Relaxed point defects in Bi2O3 (P21/c)

Each is one defect in a periodic cell, named by the atoms that it adds and removes. Nearby atoms may have rearranged, and its site needn't be the most stable one. Unless it was free, the lattice is the bulk crystal's, which may come from another functional.

Co in place of one Bi atom (Bi23CoO36, charge -1, atomic moments summing to 2.9 μB), loosely relaxed in r2SCAN:
60
Lattice="5.8686 -8.2238 0.0057 2.9336 8.2238 -6.9177 2.935 8.2238 6.9234" pbc="T T T"
Bi 4.956 7.837 -5.336
Bi 5.224 3.771 -5.002
O 6.284 5.755 -4.893
Bi 7.876 1.552 -4.364
O 3.32 4.487 -4.341
O 2.859 8.001 -3.502
O 5.938 0.251 -3.372
O 5.963 8.406 -3.364
O 5.4 3.742 -2.599
Bi 6.804 -1.509 -2.528
Bi 6.893 6.66 -2.502
Co 9.583 3.963 -2.122
O 2.493 2.478 -1.954
O 8.324 2.507 -2.049
Bi 3.489 4.463 -1.937
Bi 3.827 0.323 -1.492
Bi 3.878 8.537 -1.536
O 4.903 6.569 -1.426
O 10.747 6.634 -1.373
O 4.916 -1.632 -1.344
Bi 6.424 2.657 -0.966
Bi 6.38 10.877 -0.99
Bi 6.4 -5.6 -0.88
O 7.843 -0.465 -0.87
O 7.797 7.828 -0.856
O 1.937 -0.47 -0.844
O 4.405 12.115 -0.16
O 7.188 4.424 -0.053
O 7.234 12.614 -0.079
O 7.202 -3.831 -0.004
O 4.483 -4.369 0.095
O 4.451 3.896 0.059
Bi 5.224 13.838 0.759
O 3.925 0.395 0.901
Bi 5.334 5.633 0.913
O 3.947 8.643 0.886
O 9.794 8.672 0.888
Bi 5.348 -2.641 1.015
O 6.863 1.649 1.444
Bi 7.907 -0.344 1.548
O 1.005 1.631 1.466
O 6.856 9.894 1.478
Bi 7.892 7.907 1.555
Bi 8.21 3.803 1.866
O 9.174 5.785 1.95
Bi 2.394 3.8 1.987
O 3.35 5.794 1.995
Bi 4.926 1.507 2.54
O 6.302 4.498 2.602
Bi 4.928 9.727 2.572
O 6.344 -3.737 2.783
O 5.794 -0.244 3.417
O 5.804 7.979 3.425
O 8.875 0.226 3.533
O 8.392 3.739 4.342
O 2.704 3.815 4.265
Bi 3.831 6.67 4.413
O 5.474 2.488 4.931
Bi 6.47 4.457 4.999
Bi 6.773 0.369 5.416

Co in place of one Bi atom (Bi23CoO36, charge +1, atomic moments summing to 4.7 μB), loosely relaxed in r2SCAN:
60
Lattice="5.8686 -8.2238 0.0057 2.9336 8.2238 -6.9177 2.935 8.2238 6.9234" pbc="T T T"
O 6.906 0.932 -5.569
Bi 5.01 7.844 -5.312
O 3.775 9.89 -5.215
Bi 5.366 3.71 -5.017
O 6.231 5.836 -4.919
O 3.384 4.421 -4.357
Co 8.156 1.248 -4.276
O 2.813 7.879 -3.537
O 5.921 8.482 -3.33
O 5.77 0.181 -3.152
O 8.118 2.35 -2.722
O 5.383 3.737 -2.62
O 5.541 11.955 -2.619
Bi 6.723 -1.572 -2.465
Bi 6.81 6.751 -2.471
O 2.437 2.47 -1.984
Bi 9.5 4.521 -2.024
Bi 3.457 4.424 -1.925
O 10.601 6.474 -1.585
Bi 3.792 0.322 -1.504
Bi 3.804 8.54 -1.538
O 4.855 6.64 -1.417
O 4.781 -1.697 -1.349
Bi 6.437 2.538 -1.18
Bi 6.323 -5.557 -0.868
O 7.77 -0.439 -0.866
Bi 6.409 10.785 -0.929
O 1.877 -0.465 -0.816
O 7.829 7.843 -0.814
O 7.351 4.22 -0.191
O 7.225 -3.789 -0.07
O 7.327 12.51 -0.082
O 4.498 3.843 0.016
O 4.552 12.026 0.032
O 4.468 -4.282 0.069
Bi 5.278 -2.474 0.906
O 3.955 0.39 0.929
Bi 5.418 5.574 0.883
O 3.923 8.694 0.854
Bi 5.373 13.763 0.967
O 6.892 1.623 1.433
Bi 7.91 -0.337 1.535
O 6.871 9.922 1.511
Bi 7.993 8.039 1.703
Bi 8.244 3.718 1.831
Bi 2.385 3.868 1.88
O 9.287 5.729 2.004
O 3.506 5.754 1.978
Bi 4.975 1.61 2.495
O 6.326 4.408 2.523
O 6.494 -3.395 2.619
Bi 4.913 9.767 2.567
O 5.794 -0.163 3.42
O 5.767 7.982 3.414
O 8.85 0.25 3.55
O 8.342 3.672 4.357
Bi 3.872 6.711 4.374
O 5.482 2.393 4.898
Bi 6.412 4.421 4.994
Bi 6.746 0.345 5.299

Co in place of one Bi atom (Bi23CoO36, charge +3, atomic moments summing to 2.8 μB), loosely relaxed in r2SCAN:
60
Lattice="5.8686 -8.2238 0.0057 2.9336 8.2238 -6.9177 2.935 8.2238 6.9234" pbc="T T T"
O 6.987 0.573 -5.806
Bi 4.984 7.883 -5.266
O 9.299 1.426 -5.222
Bi 5.377 3.712 -4.996
O 6.146 5.925 -4.92
O 3.383 4.386 -4.32
Co 7.907 0.903 -4.239
O 2.9 7.71 -3.627
O 6.234 0.251 -3.43
O 5.921 8.515 -3.343
O 8.158 1.946 -2.912
O 5.414 3.771 -2.597
O 5.572 12.03 -2.613
Bi 6.748 -1.629 -2.453
Bi 6.804 6.772 -2.484
O 2.437 2.482 -1.974
Bi 3.478 4.443 -1.973
Bi 9.558 4.596 -1.952
O 10.595 6.47 -1.576
Bi 3.803 8.519 -1.494
O 4.825 -1.58 -1.419
Bi 3.731 0.416 -1.448
O 4.871 6.63 -1.414
Bi 6.331 2.664 -0.953
Bi 6.305 -5.505 -0.868
O 7.795 -0.5 -0.871
Bi 6.431 10.814 -0.909
O 1.871 -0.419 -0.787
O 7.848 7.852 -0.787
O 7.365 4.321 -0.119
O 7.182 -3.73 -0.042
O 4.593 3.759 0.024
O 4.565 12.065 0.047
O 7.324 12.533 -0.033
O 4.442 -4.246 0.08
O 3.915 8.715 0.823
Bi 5.294 -2.477 0.904
O 3.832 0.56 0.908
Bi 5.411 5.566 0.926
Bi 5.409 13.775 1
O 6.81 1.646 1.359
Bi 7.882 -0.295 1.535
O 6.953 9.908 1.48
Bi 7.981 7.93 1.576
Bi 8.278 3.759 1.89
Bi 2.32 3.882 1.931
O 3.473 5.702 1.98
O 9.289 5.728 2.007
Bi 4.948 1.65 2.546
Bi 4.966 9.785 2.54
O 6.436 -3.367 2.646
O 6.34 4.431 2.563
O 5.783 -0.129 3.433
O 5.784 8.011 3.443
O 8.862 0.279 3.524
Bi 3.904 6.755 4.342
O 8.361 3.769 4.385
O 5.505 2.432 4.937
Bi 6.395 4.471 5.012
Bi 6.762 0.375 5.328

Co in place of one Bi atom (Bi23CoO36, charge -4, atomic moments summing to 2 μB), loosely relaxed in r2SCAN:
60
Lattice="5.8686 -8.2238 0.0057 2.9336 8.2238 -6.9177 2.935 8.2238 6.9234" pbc="T T T"
Bi 4.973 7.807 -5.374
Bi 5.189 3.689 -4.879
O 6.343 5.716 -4.893
Bi 7.95 1.754 -4.382
O 3.277 4.451 -4.249
O 5.831 1.461 -3.67
O 8.622 -0.14 -3.53
O 5.94 8.39 -3.382
Bi 6.746 -1.547 -2.673
O 5.47 4.045 -2.573
Bi 6.834 6.627 -2.469
Co 9.719 3.758 -2.167
O 8.225 2.493 -2.092
O 2.561 2.434 -1.943
Bi 3.357 4.565 -1.884
Bi 3.874 0.183 -1.463
Bi 3.747 8.597 -1.546
O 4.82 6.624 -1.409
Bi 9.647 8.543 -1.426
O 4.811 -1.827 -1.278
O 10.753 6.563 -1.337
Bi 6.314 2.704 -1.108
Bi 6.302 10.892 -0.977
Bi 6.489 -5.718 -0.858
O 1.959 -0.525 -0.856
O 7.726 -0.407 -0.86
O 7.767 7.764 -0.82
O 7.151 4.4 -0.058
O 7.228 12.599 -0.065
O 7.298 -3.928 -0.028
O 4.472 11.985 -0.037
O 4.542 -4.476 0.099
O 4.432 3.939 0.162
Bi 5.261 13.765 0.785
O 3.994 0.272 0.901
Bi 5.395 5.66 0.918
O 3.874 8.698 0.881
O 9.885 8.747 0.89
Bi 5.351 -2.698 0.999
O 1.265 1.617 1.285
O 6.692 9.955 1.357
Bi 7.865 -0.366 1.531
O 6.843 1.61 1.498
Bi 8.188 3.738 1.839
O 9.202 5.676 1.919
Bi 8.008 8.131 1.876
Bi 2.453 3.788 1.984
O 3.374 5.825 1.999
Bi 4.93 1.434 2.585
O 6.313 4.508 2.606
Bi 4.873 9.725 2.598
O 6.367 -3.818 2.681
O 5.778 -0.321 3.417
O 5.902 8.018 3.382
O 3.027 8.36 3.516
O 8.386 3.63 4.313
O 2.838 4.054 4.305
Bi 3.765 6.523 4.406
O 5.504 2.355 4.903
Bi 6.494 4.345 5.033

Co in place of one Bi atom (Bi23CoO36, charge -3, atomic moments summing to 1.2 μB), loosely relaxed in r2SCAN:
60
Lattice="5.8686 -8.2238 0.0057 2.9336 8.2238 -6.9177 2.935 8.2238 6.9234" pbc="T T T"
Bi 4.976 7.793 -5.371
Bi 5.211 3.751 -5.014
O 6.313 5.702 -4.879
Bi 7.936 1.628 -4.366
O 3.356 4.53 -4.289
O 8.727 -0.196 -3.564
O 5.935 0.293 -3.391
O 5.991 8.328 -3.366
O 5.38 3.691 -2.577
Bi 6.787 -1.466 -2.537
Bi 6.927 6.584 -2.483
Co 9.823 3.442 -2.207
O 8.228 2.35 -2.001
O 2.513 2.487 -1.941
Bi 3.505 4.479 -1.898
Bi 3.86 8.607 -1.601
O 4.867 -1.651 -1.454
Bi 3.824 0.317 -1.518
O 5.014 6.467 -1.389
O 10.773 6.668 -1.316
Bi 6.287 10.952 -1.005
Bi 6.422 -5.612 -0.882
O 7.7 -0.383 -0.87
Bi 6.376 2.595 -0.923
O 7.813 7.813 -0.869
O 1.954 -0.485 -0.844
O 7.236 -3.864 -0.001
O 7.135 4.407 -0.032
O 4.502 12.017 0.037
O 7.247 12.721 -0.018
O 4.487 -4.413 0.069
O 4.407 3.907 0.113
Bi 5.271 13.827 0.793
O 3.947 0.344 0.893
Bi 5.328 5.653 0.899
O 3.922 8.683 0.879
O 9.742 8.79 0.877
Bi 5.352 -2.698 1
O 1.028 1.591 1.346
Bi 7.879 -0.329 1.526
O 6.86 1.678 1.486
O 6.791 9.915 1.471
Bi 7.885 7.953 1.558
Bi 8.214 3.829 1.866
O 9.144 5.817 1.94
O 3.297 5.818 1.98
Bi 2.366 3.803 2.077
Bi 4.926 1.475 2.579
O 6.306 4.527 2.613
Bi 4.881 9.738 2.571
O 6.244 -3.819 2.683
O 5.843 -0.26 3.402
O 5.813 8.015 3.401
O 8.861 0.209 3.519
O 8.415 3.772 4.33
O 2.858 4.169 4.334
Bi 3.783 6.606 4.411
O 5.542 2.444 4.797
Bi 6.46 4.433 4.963
Bi 6.779 0.396 5.417

Mn in place of one Bi atom (Bi23MnO36, charge +4), loosely relaxed in r2SCAN:
60
Lattice="5.8686 -8.2238 0.0057 2.9336 8.2238 -6.9177 2.935 8.2238 6.9234" pbc="T T T"
O 6.937 0.823 -5.614
O 3.61 9.723 -5.452
Bi 5.185 7.732 -5.381
Bi 5.381 3.671 -4.954
O 6.217 5.848 -4.991
Mn 8.171 1.058 -4.555
O 3.394 4.411 -4.304
O 2.814 7.852 -3.935
O 7.966 2.129 -3.396
O 5.982 8.46 -3.399
O 5.744 0.06 -3.215
O 5.419 3.84 -2.55
O 5.607 12.006 -2.576
Bi 6.66 -1.691 -2.445
Bi 6.797 6.755 -2.406
O 2.452 2.502 -2.087
Bi 3.455 4.472 -1.993
Bi 9.583 4.578 -1.945
O 10.601 6.457 -1.603
Bi 3.872 0.326 -1.524
O 4.853 6.684 -1.359
O 4.789 -1.71 -1.322
Bi 3.787 8.526 -1.338
Bi 6.346 -5.513 -0.959
O 7.751 -0.472 -0.909
Bi 6.267 2.75 -0.852
Bi 6.436 10.786 -0.881
O 1.98 -0.52 -0.829
O 7.774 7.874 -0.8
O 7.302 4.414 -0.063
O 7.25 -3.804 -0.048
O 7.356 12.485 -0.006
O 4.495 -4.328 0.094
O 4.564 3.786 0.078
O 4.565 12.036 0.075
O 3.898 8.703 0.824
Bi 5.37 -2.553 0.92
O 4.051 0.387 0.891
Bi 5.386 5.621 0.966
Bi 5.399 13.751 1.009
O 6.827 1.708 1.419
Bi 7.825 -0.253 1.588
O 6.93 9.928 1.572
Bi 7.743 7.916 1.805
Bi 8.242 3.816 1.935
Bi 2.394 3.859 1.934
O 3.435 5.731 2.004
O 9.308 5.77 2.057
Bi 4.919 1.6 2.574
O 6.334 4.547 2.621
Bi 4.924 9.859 2.592
O 6.464 -3.495 2.668
O 5.825 8.012 3.334
O 5.861 -0.142 3.424
O 8.896 0.303 3.528
Bi 3.877 6.724 4.338
O 8.37 3.849 4.383
O 5.511 2.382 4.944
Bi 6.365 4.451 5.092
Bi 6.687 0.356 5.342

Mn in place of one Bi atom (Bi23MnO36, charge +2, atomic moments summing to 1.9 μB), loosely relaxed in r2SCAN:
60
Lattice="5.8686 -8.2238 0.0057 2.9336 8.2238 -6.9177 2.935 8.2238 6.9234" pbc="T T T"
Bi 4.908 7.86 -5.364
Bi 5.38 3.858 -4.975
O 6.326 5.825 -4.995
Bi 7.876 1.525 -4.452
O 3.479 4.684 -4.35
O 8.703 -0.214 -3.515
O 5.881 0.219 -3.396
O 5.892 8.387 -3.413
O 5.451 3.917 -2.553
O 5.341 11.773 -2.56
Bi 6.807 -1.48 -2.504
Bi 6.838 6.658 -2.508
Mn 9.649 4.23 -2.44
O 8.486 3.007 -2.071
O 2.557 2.505 -1.94
Bi 3.491 4.538 -1.934
O 9.691 5.64 -1.577
Bi 3.886 8.552 -1.58
Bi 3.837 0.43 -1.458
O 4.83 6.617 -1.406
O 4.872 -1.63 -1.242
Bi 6.435 -5.632 -0.936
O 1.919 -0.324 -0.906
O 7.804 -0.335 -0.891
Bi 6.467 2.862 -0.923
O 7.647 7.938 -0.878
Bi 6.442 10.628 -0.711
O 7.375 12.431 -0.087
O 7.264 -3.844 -0.014
O 4.532 -4.339 0.141
O 4.48 3.925 0.078
O 7.202 4.543 0.074
O 4.75 11.542 0.489
Bi 5.326 -2.493 0.842
Bi 5.256 13.557 0.826
O 3.887 0.45 0.872
O 3.951 8.658 0.873
O 9.8 8.677 0.865
Bi 5.373 5.717 0.953
O 0.998 1.671 1.417
O 6.783 1.668 1.422
O 6.879 9.803 1.41
Bi 7.872 -0.276 1.503
Bi 7.948 7.816 1.56
Bi 2.498 3.812 1.78
Bi 8.153 3.791 2.027
O 9.301 5.697 2.014
O 3.395 5.796 2.029
Bi 4.916 9.849 2.413
Bi 4.885 1.484 2.545
O 6.259 4.572 2.681
O 6.469 -3.692 2.767
O 5.728 -0.282 3.38
O 5.734 7.92 3.382
O 8.795 0.307 3.532
Bi 4.045 6.888 4.23
O 8.429 3.841 4.392
O 5.771 2.241 5.025
Bi 6.444 4.368 5.097
Bi 6.667 0.283 5.354

Mn in place of one Bi atom (Bi23MnO36, atomic moments summing to 3.8 μB), loosely relaxed in r2SCAN:
60
Lattice="5.8686 -8.2238 0.0057 2.9336 8.2238 -6.9177 2.935 8.2238 6.9234" pbc="T T T"
Bi 4.788 7.991 -5.221
O 3.619 9.887 -5.131
Bi 5.386 3.724 -4.999
O 6.307 5.768 -4.808
O 3.404 4.395 -4.362
Mn 7.855 1.168 -4.249
O 2.943 7.734 -3.451
O 6.215 0.43 -3.394
O 5.884 8.474 -3.305
O 8.196 2.334 -2.561
O 5.398 3.723 -2.609
O 5.503 11.941 -2.628
Bi 6.809 -1.469 -2.489
Bi 6.813 6.716 -2.53
Bi 9.449 4.457 -2.008
O 2.435 2.492 -1.917
Bi 3.483 4.446 -1.919
Bi 3.85 8.527 -1.618
O 10.624 6.478 -1.534
O 4.819 -1.549 -1.422
Bi 3.699 0.42 -1.409
O 4.892 6.582 -1.402
Bi 6.47 2.485 -1.18
Bi 6.441 10.793 -0.932
Bi 6.305 -5.545 -0.845
O 7.796 -0.413 -0.844
O 1.788 -0.348 -0.829
O 7.863 7.822 -0.78
O 7.348 4.192 -0.177
O 7.32 12.54 -0.069
O 7.195 -3.765 -0.048
O 4.459 3.862 0.032
O 4.55 12.004 0.024
O 4.452 -4.24 0.056
Bi 5.277 -2.464 0.925
O 3.77 0.555 0.936
Bi 5.393 5.571 0.889
O 3.949 8.648 0.904
Bi 5.386 13.749 0.946
O 9.916 8.87 1.033
O 6.87 1.586 1.423
O 6.878 9.87 1.422
Bi 7.926 -0.362 1.537
Bi 8.03 7.973 1.538
Bi 8.259 3.704 1.827
Bi 2.339 3.835 1.895
O 3.488 5.725 2.003
O 9.274 5.701 1.951
Bi 4.972 1.607 2.505
O 6.333 4.382 2.523
Bi 4.954 9.738 2.536
O 6.458 -3.387 2.615
O 5.739 -0.182 3.432
O 5.772 7.994 3.459
O 8.831 0.233 3.553
O 8.36 3.694 4.357
Bi 3.871 6.724 4.392
O 5.504 2.45 4.907
Bi 6.44 4.465 4.959
Bi 6.792 0.33 5.336

Mn in place of one Bi atom (Bi23MnO36, charge -2, atomic moments summing to 4 μB), loosely relaxed in r2SCAN:
60
Lattice="5.8686 -8.2238 0.0057 2.9336 8.2238 -6.9177 2.935 8.2238 6.9234" pbc="T T T"
Bi 4.935 7.852 -5.32
Bi 5.223 3.809 -5.051
O 6.323 5.74 -4.839
Bi 7.876 1.574 -4.359
O 3.349 4.579 -4.311
O 8.698 -0.216 -3.559
O 5.929 0.296 -3.367
O 5.912 8.41 -3.331
O 5.414 3.715 -2.598
Bi 6.799 -1.461 -2.501
Bi 6.853 6.658 -2.493
O 8.41 2.561 -2.082
O 2.494 2.485 -1.966
Mn 9.642 4.268 -2.019
Bi 3.514 4.458 -1.914
Bi 3.771 0.294 -1.481
O 10.548 6.339 -1.532
Bi 3.881 8.608 -1.514
O 4.828 -1.671 -1.444
O 4.921 6.567 -1.353
Bi 6.511 2.628 -1.005
Bi 6.401 -5.609 -0.889
O 1.84 -0.43 -0.856
O 7.766 7.842 -0.854
Bi 6.338 10.849 -0.94
O 7.684 -0.334 -0.838
O 7.276 4.41 -0.092
O 7.217 -3.833 -0.031
O 4.517 12.033 -0.023
O 7.236 12.81 -0.019
O 4.483 -4.388 0.088
O 4.478 3.894 0.085
Bi 5.307 13.842 0.811
O 3.912 0.374 0.894
Bi 5.363 5.637 0.916
O 3.902 8.634 0.881
O 9.777 8.706 0.877
Bi 5.345 -2.636 0.991
Bi 7.853 -0.364 1.527
O 6.884 1.633 1.472
O 1.026 1.657 1.478
O 6.791 9.888 1.517
Bi 7.901 7.918 1.568
Bi 8.272 3.813 1.857
Bi 2.394 3.801 1.99
O 3.401 5.787 2.02
O 9.161 5.802 1.998
Bi 4.962 1.536 2.556
O 6.33 4.45 2.583
Bi 4.88 9.682 2.587
O 6.373 -3.65 2.726
O 5.766 -0.27 3.384
O 5.758 7.926 3.421
O 8.828 0.149 3.55
O 8.436 3.737 4.334
O 2.781 3.827 4.266
Bi 3.785 6.578 4.404
O 5.641 2.329 4.791
Bi 6.476 4.38 4.948
Bi 6.758 0.293 5.374

Mn in place of one Bi atom (Bi23MnO36, charge -4, atomic moments summing to 3.8 μB), loosely relaxed in r2SCAN:
60
Lattice="5.8686 -8.2238 0.0057 2.9336 8.2238 -6.9177 2.935 8.2238 6.9234" pbc="T T T"
O 9.407 1.859 -5.121
Bi 5.359 3.668 -4.892
O 6.344 5.796 -4.869
Mn 7.769 1.479 -4.279
O 3.368 4.395 -4.313
O 5.975 1.482 -3.617
O 8.462 -0.313 -3.431
O 5.914 8.483 -3.329
Bi 6.738 -1.573 -2.692
O 5.483 4.023 -2.603
Bi 6.698 6.662 -2.571
O 5.498 11.917 -2.584
O 8.23 2.534 -2.545
O 2.401 2.425 -2.072
Bi 9.456 4.52 -2.028
Bi 3.297 4.472 -1.902
Bi 3.702 8.542 -1.649
O 10.729 6.471 -1.515
O 4.694 6.609 -1.5
Bi 9.557 8.528 -1.497
Bi 3.796 0.185 -1.376
O 4.478 -1.887 -1.293
Bi 6.393 2.578 -1.332
Bi 6.287 -5.655 -0.852
O 1.811 -0.458 -0.882
Bi 6.331 10.726 -0.86
O 7.699 -0.335 -0.813
O 7.784 7.667 -0.744
O 7.324 4.206 -0.177
O 7.335 -3.968 -0.089
O 7.283 12.483 -0.099
O 4.473 -4.429 -0.002
O 4.531 11.993 0.036
O 4.472 3.818 0.071
O 4.902 -0.101 0.763
Bi 5.409 5.551 0.84
Bi 5.231 -2.442 0.872
O 3.961 8.629 0.85
Bi 5.476 13.776 0.93
O 9.929 8.906 1.035
O 6.82 9.947 1.423
Bi 7.917 -0.349 1.467
Bi 1.884 0.062 1.519
O 7.049 1.651 1.633
Bi 8.243 3.692 1.811
Bi 2.383 3.761 1.904
Bi 8.085 8.123 1.868
O 3.52 5.71 1.981
O 9.399 5.706 2.012
Bi 4.944 1.325 2.349
O 6.38 4.506 2.503
Bi 4.9 9.724 2.611
O 6.559 -3.387 2.658
O 5.891 8.002 3.409
O 5.74 -0.338 3.485
O 3.078 8.417 3.527
O 8.297 3.547 4.33
Bi 3.863 6.635 4.345
O 5.395 2.243 4.987
Bi 6.369 4.294 5.025

Mn in place of one Bi atom (Bi23MnO36, charge -3, atomic moments summing to 4.7 μB), loosely relaxed in r2SCAN:
60
Lattice="5.8686 -8.2238 0.0057 2.9336 8.2238 -6.9177 2.935 8.2238 6.9234" pbc="T T T"
O 9.304 1.986 -5.266
Bi 5.416 3.689 -4.986
O 6.317 5.707 -4.883
Mn 7.737 1.17 -4.343
O 3.457 4.394 -4.339
O 5.991 0.278 -3.397
O 2.797 7.789 -3.415
O 5.963 8.512 -3.331
Bi 6.83 -1.528 -2.562
O 5.434 3.678 -2.585
Bi 6.76 6.697 -2.586
O 5.435 11.945 -2.555
O 2.448 2.442 -2.051
O 8.338 2.514 -2.128
Bi 3.475 4.381 -1.918
Bi 9.386 4.499 -1.902
O 4.749 -1.698 -1.579
Bi 3.794 8.538 -1.632
Bi 3.868 0.304 -1.498
O 4.82 6.567 -1.423
O 10.763 6.608 -1.394
Bi 6.48 2.57 -0.977
O 1.932 -0.39 -0.891
O 7.761 7.736 -0.854
Bi 6.362 10.805 -0.893
Bi 6.283 -5.559 -0.825
O 7.744 -0.35 -0.832
O 7.316 -3.861 -0.11
O 7.303 4.339 -0.087
O 4.468 -4.311 -0.019
O 4.497 3.84 0.048
O 7.313 12.535 -0.028
O 4.557 12.093 0.086
O 4.651 -0.095 0.778
Bi 5.25 -2.414 0.935
Bi 5.316 5.625 0.897
O 3.982 8.619 0.876
O 9.675 8.782 0.856
Bi 5.511 13.861 0.984
Bi 7.925 -0.305 1.509
Bi 1.919 0.206 1.453
O 7.026 1.71 1.484
Bi 7.899 7.889 1.548
O 6.87 9.862 1.469
Bi 2.241 3.777 1.944
Bi 8.26 3.79 1.917
O 3.433 5.745 2.017
O 9.362 5.808 2.08
Bi 4.89 1.357 2.364
O 6.351 4.544 2.553
Bi 4.93 9.763 2.576
O 6.386 -3.396 2.693
O 5.763 -0.326 3.433
O 5.802 8.004 3.409
O 3.031 8.496 3.528
O 8.306 3.668 4.321
Bi 3.865 6.737 4.376
O 5.384 2.422 4.937
Bi 6.389 4.432 4.976
Bi 6.691 0.364 5.401

Mn in place of one Bi atom (Bi23MnO36, charge -1, atomic moments summing to 4.7 μB), loosely relaxed in r2SCAN:
60
Lattice="5.8686 -8.2238 0.0057 2.9336 8.2238 -6.9177 2.935 8.2238 6.9234" pbc="T T T"
Bi 4.852 7.996 -5.298
Bi 5.382 3.706 -4.997
O 6.295 5.743 -4.88
O 3.411 4.395 -4.35
Mn 7.93 1.258 -4.32
O 2.916 7.796 -3.479
O 6.076 0.345 -3.397
O 5.892 8.487 -3.338
O 5.409 3.726 -2.598
O 5.449 11.914 -2.602
Bi 6.822 -1.459 -2.528
Bi 6.821 6.733 -2.541
O 8.24 2.461 -2.391
Bi 9.389 4.431 -1.993
O 2.458 2.483 -1.923
Bi 3.487 4.445 -1.919
Bi 3.839 8.529 -1.637
Bi 3.767 0.371 -1.463
O 4.815 -1.61 -1.417
O 10.683 6.543 -1.441
O 4.876 6.591 -1.408
Bi 6.453 2.534 -1.102
O 7.784 -0.384 -0.855
Bi 6.409 10.782 -0.919
Bi 6.343 -5.591 -0.833
O 1.844 -0.363 -0.846
O 7.787 7.817 -0.845
O 7.31 4.254 -0.123
O 7.305 12.524 -0.058
O 7.224 -3.805 -0.048
O 4.47 3.88 0.04
O 4.528 12.011 0.047
O 4.471 -4.282 0.059
Bi 5.285 -2.497 0.922
O 3.888 0.446 0.911
Bi 5.373 5.611 0.901
O 3.952 8.658 0.89
O 9.786 8.872 0.898
Bi 5.387 13.76 0.943
O 6.85 9.868 1.442
Bi 7.936 -0.36 1.539
O 6.898 1.616 1.461
O 0.924 1.728 1.586
Bi 7.995 7.965 1.577
Bi 8.242 3.73 1.888
Bi 2.343 3.794 1.908
O 9.292 5.718 1.985
O 3.456 5.771 2.004
Bi 4.973 1.551 2.516
Bi 4.929 9.738 2.548
O 6.407 -3.499 2.612
O 6.324 4.445 2.555
O 5.734 -0.233 3.414
O 5.779 7.991 3.445
O 8.864 0.239 3.537
O 8.347 3.688 4.35
Bi 3.851 6.72 4.405
O 5.458 2.449 4.911
Bi 6.439 4.454 4.981
Bi 6.76 0.354 5.434

Mn in place of one Bi atom (Bi23MnO36, charge +1, atomic moments summing to 2.9 μB), loosely relaxed in r2SCAN:
60
Lattice="5.8686 -8.2238 0.0057 2.9336 8.2238 -6.9177 2.935 8.2238 6.9234" pbc="T T T"
O 7.026 0.64 -5.781
Bi 4.843 7.983 -5.252
O 3.56 9.842 -5.088
Bi 5.388 3.736 -4.996
O 6.306 5.795 -4.807
O 3.412 4.43 -4.354
Mn 7.893 1.068 -4.178
O 2.857 7.851 -3.523
O 6.204 0.379 -3.362
O 5.892 8.494 -3.314
O 8.16 2.229 -2.643
O 5.395 3.72 -2.61
O 5.539 11.97 -2.626
Bi 6.738 -1.529 -2.45
Bi 6.797 6.738 -2.522
Bi 9.496 4.501 -2.003
O 2.429 2.47 -1.948
Bi 3.478 4.428 -1.916
O 10.607 6.46 -1.566
O 4.839 6.607 -1.451
Bi 3.835 8.559 -1.525
O 4.807 -1.564 -1.428
Bi 3.69 0.439 -1.432
Bi 6.45 2.48 -1.178
O 7.798 -0.449 -0.855
Bi 6.451 10.804 -0.927
Bi 6.297 -5.535 -0.845
O 1.799 -0.356 -0.83
O 7.869 7.838 -0.764
O 7.369 4.173 -0.197
O 7.204 -3.766 -0.052
O 7.33 12.548 -0.067
O 4.486 3.828 0.023
O 4.559 12.018 0.027
O 4.456 -4.241 0.059
Bi 5.279 -2.469 0.94
O 3.769 0.588 0.917
Bi 5.409 5.545 0.883
O 3.931 8.666 0.871
Bi 5.387 13.762 0.951
O 6.861 1.581 1.404
O 6.898 9.882 1.44
Bi 7.909 -0.358 1.543
Bi 8.023 7.969 1.57
Bi 8.265 3.703 1.817
Bi 2.348 3.849 1.9
O 3.508 5.711 1.993
O 9.269 5.7 1.961
Bi 4.974 1.629 2.506
O 6.335 4.375 2.514
Bi 4.959 9.748 2.53
O 6.478 -3.36 2.621
O 5.749 -0.168 3.428
O 5.772 7.995 3.443
O 8.837 0.24 3.537
O 8.371 3.712 4.364
Bi 3.883 6.728 4.373
O 5.517 2.437 4.913
Bi 6.437 4.457 4.966
Bi 6.78 0.329 5.314

Mn in place of one Bi atom (Bi23MnO36, charge +3, atomic moments summing to 1 μB), loosely relaxed in r2SCAN:
60
Lattice="5.8686 -8.2238 0.0057 2.9336 8.2238 -6.9177 2.935 8.2238 6.9234" pbc="T T T"
Bi 4.903 7.863 -5.375
Bi 5.42 3.86 -4.97
O 6.331 5.839 -4.994
Bi 7.883 1.503 -4.454
O 3.502 4.683 -4.336
O 8.701 -0.232 -3.513
O 5.881 0.219 -3.398
O 5.891 8.388 -3.415
O 5.316 11.797 -2.554
Bi 6.813 -1.473 -2.504
O 5.453 3.917 -2.532
Mn 9.637 4.194 -2.479
Bi 6.829 6.664 -2.506
O 8.575 2.981 -2.08
O 2.549 2.516 -1.954
Bi 3.486 4.546 -1.978
O 9.665 5.568 -1.629
Bi 3.883 8.542 -1.573
Bi 3.826 0.434 -1.482
O 4.826 6.612 -1.401
O 4.852 -1.628 -1.239
Bi 6.427 -5.624 -0.948
O 1.908 -0.315 -0.913
O 7.792 -0.315 -0.892
O 7.66 7.939 -0.874
Bi 6.362 2.853 -0.832
Bi 6.48 10.586 -0.664
O 7.387 12.413 -0.057
O 7.273 -3.834 -0.03
O 4.53 -4.313 0.142
O 4.477 3.902 0.109
O 7.193 4.538 0.069
O 4.765 11.52 0.514
Bi 5.308 -2.452 0.813
O 3.886 0.448 0.866
O 3.957 8.655 0.863
O 9.809 8.684 0.867
Bi 5.284 13.525 0.855
Bi 5.383 5.746 0.963
O 0.997 1.672 1.412
O 6.754 1.687 1.409
O 6.896 9.793 1.407
Bi 7.866 -0.256 1.495
Bi 7.965 7.798 1.565
Bi 2.547 3.81 1.695
Bi 8.152 3.801 2.045
O 9.321 5.695 2.023
O 3.384 5.794 1.997
Bi 4.913 9.852 2.406
Bi 4.86 1.464 2.556
O 6.265 4.603 2.685
O 6.451 -3.723 2.79
O 5.739 -0.282 3.387
O 5.733 7.91 3.378
O 8.795 0.336 3.52
Bi 4.033 6.912 4.229
O 8.415 3.855 4.394
O 5.767 2.249 5.057
Bi 6.433 4.386 5.101
Bi 6.672 0.316 5.354
